Relaxed surfaces of BaPd2PbAs (I4/mmm)

Miller indices refer to the conventional cell with roughly a = 4.6 Å, c = 23.1 Å. A slab's termination, or an adsorbate's site, needn't be the most stable one. Unless it was free, the lattice is the bulk crystal's, which may come from another functional.

A (001) slab (4 As, 4 Ba, 4 Pb and 8 Pd atoms), relaxed in RPBE with the first 11 atoms held:
20
Lattice="6.5219 0 0 0 6.5219 0 0 0 27.4364" pbc="T T F"
Pd 0 0 6.838
Ba 3.261 0 8.101
Ba 0 3.261 8.095
As 3.261 3.261 9.229
As 0 0 9.274
Pd 1.63 1.63 10.649
Pd 4.891 1.63 10.649
Pd 1.63 4.891 10.649
Pd 4.891 4.891 10.649
As 0 0 12.064
As 3.261 3.261 12.064
Ba 3.261 0 13.245
Ba 0 3.261 13.257
Pd 0 0 14.651
Pd 3.261 3.261 14.66
Pb 1.667 1.592 16.544
Pb 4.855 1.592 16.544
Pb 1.667 4.929 16.544
Pb 4.855 4.929 16.544
Pd 0 3.261 18.001

A (001) slab (4 As, 4 Ba, 4 Pb and 8 Pd atoms), relaxed in RPBE with the first 9 atoms held:
20
Lattice="6.5219 0 0 0 6.5219 0 0 0 27.4364" pbc="T T F"
Pd 0 3.261 6.937
Pb 1.667 1.594 8.401
Pb 4.855 1.594 8.401
Pb 1.667 4.928 8.401
Pb 4.855 4.928 8.401
Pd 0 0 10.289
Pd 3.261 3.261 10.289
Ba 3.261 0 11.699
Ba 0 3.261 11.699
As 0 0 12.851
As 3.261 3.261 12.891
Pd 1.643 1.648 14.332
Pd 4.879 1.648 14.332
Pd 1.643 4.874 14.332
Pd 4.879 4.874 14.332
As 0 0 15.661
As 3.261 3.261 15.746
Ba 3.261 0 16.866
Ba 0 3.261 16.875
Pd 0 0 18.104

A (001) slab with C added as an adsorbate (4 As, 4 Ba, 1 C, 4 Pb and 8 Pd atoms), relaxed in RPBE with the first 9 atoms held:
21
Lattice="6.5219 0 0 0 6.5219 0 0 0 27.4364" pbc="T T F"
Pd 0 3.261 6.937
Pb 1.667 1.594 8.401
Pb 4.855 1.594 8.401
Pb 1.667 4.928 8.401
Pb 4.855 4.928 8.401
Pd 0 0 10.289
Pd 3.261 3.261 10.289
Ba 3.261 0 11.699
Ba 0 3.261 11.699
As 0 0 12.802
As 3.261 3.261 12.851
Pd 1.646 1.638 14.339
Pd 4.876 1.638 14.339
Pd 1.646 4.884 14.339
Pd 4.876 4.884 14.339
As 0 0 15.665
As 3.261 3.261 15.698
Ba 3.261 0 17.187
Ba 0 3.261 17.183
C 3.261 3.261 17.521
Pd 0 0 18.107

A (001) slab with O added as an adsorbate (4 As, 4 Ba, 1 O, 4 Pb and 8 Pd atoms), relaxed in RPBE with the first 9 atoms held:
21
Lattice="6.5219 0 0 0 6.5219 0 0 0 27.4364" pbc="T T F"
Pd 0 3.261 6.937
Pb 1.667 1.594 8.401
Pb 4.855 1.594 8.401
Pb 1.667 4.928 8.401
Pb 4.855 4.928 8.401
Pd 0 0 10.289
Pd 3.261 3.261 10.289
Ba 3.261 0 11.699
Ba 0 3.261 11.699
As 3.285 3.284 12.807
As 0.001 6.519 12.836
Pd 1.671 1.657 14.285
Pd 4.879 1.607 14.375
Pd 1.62 4.878 14.379
Pd 4.936 4.936 14.405
As 3.262 3.253 15.592
As 0.03 0.026 15.687
Ba 3.254 0.229 17.078
Ba 0.23 3.249 17.076
O 2.861 2.865 17.375
Pd 6.496 6.49 18.122

A (001) slab with O added as an adsorbate (4 As, 4 Ba, 1 O, 4 Pb and 8 Pd atoms), relaxed in RPBE with the first 9 atoms held:
21
Lattice="6.5219 0 0 0 6.5219 0 0 0 27.4364" pbc="T T F"
Pd 0 3.261 6.937
Pb 1.667 1.594 8.401
Pb 4.855 1.594 8.401
Pb 1.667 4.928 8.401
Pb 4.855 4.928 8.401
Pd 0 0 10.289
Pd 3.261 3.261 10.289
Ba 3.261 0 11.699
Ba 0 3.261 11.699
As 0 0 12.835
As 3.24 3.261 12.802
Pd 4.862 1.646 14.335
Pd 4.862 4.876 14.335
Pd 1.616 1.596 14.398
Pd 1.616 4.926 14.398
As 3.245 3.261 15.592
As 6.478 0 15.685
Ba 3.259 0 17.026
Ba 6.278 3.261 17.081
O 3.642 3.261 17.389
Pd 0.006 0 18.121

A (001) slab with O added as an adsorbate (4 As, 4 Ba, 1 O, 4 Pb and 8 Pd atoms), relaxed in RPBE with the first 9 atoms held:
21
Lattice="6.5219 0 0 0 6.5219 0 0 0 27.4364" pbc="T T F"
Pd 0 3.261 6.937
Pb 1.667 1.594 8.401
Pb 4.855 1.594 8.401
Pb 1.667 4.928 8.401
Pb 4.855 4.928 8.401
Pd 0 0 10.289
Pd 3.261 3.261 10.289
Ba 3.261 0 11.699
Ba 0 3.261 11.699
As 0 0 12.836
As 3.261 3.261 12.801
Pd 1.635 1.629 14.376
Pd 4.887 1.629 14.376
Pd 1.635 4.892 14.376
Pd 4.887 4.892 14.376
As 3.261 3.261 15.594
As 0 0 15.693
Ba 3.261 0 17.048
Ba 0 3.261 17.046
O 3.261 3.261 17.412
Pd 0 0 18.132
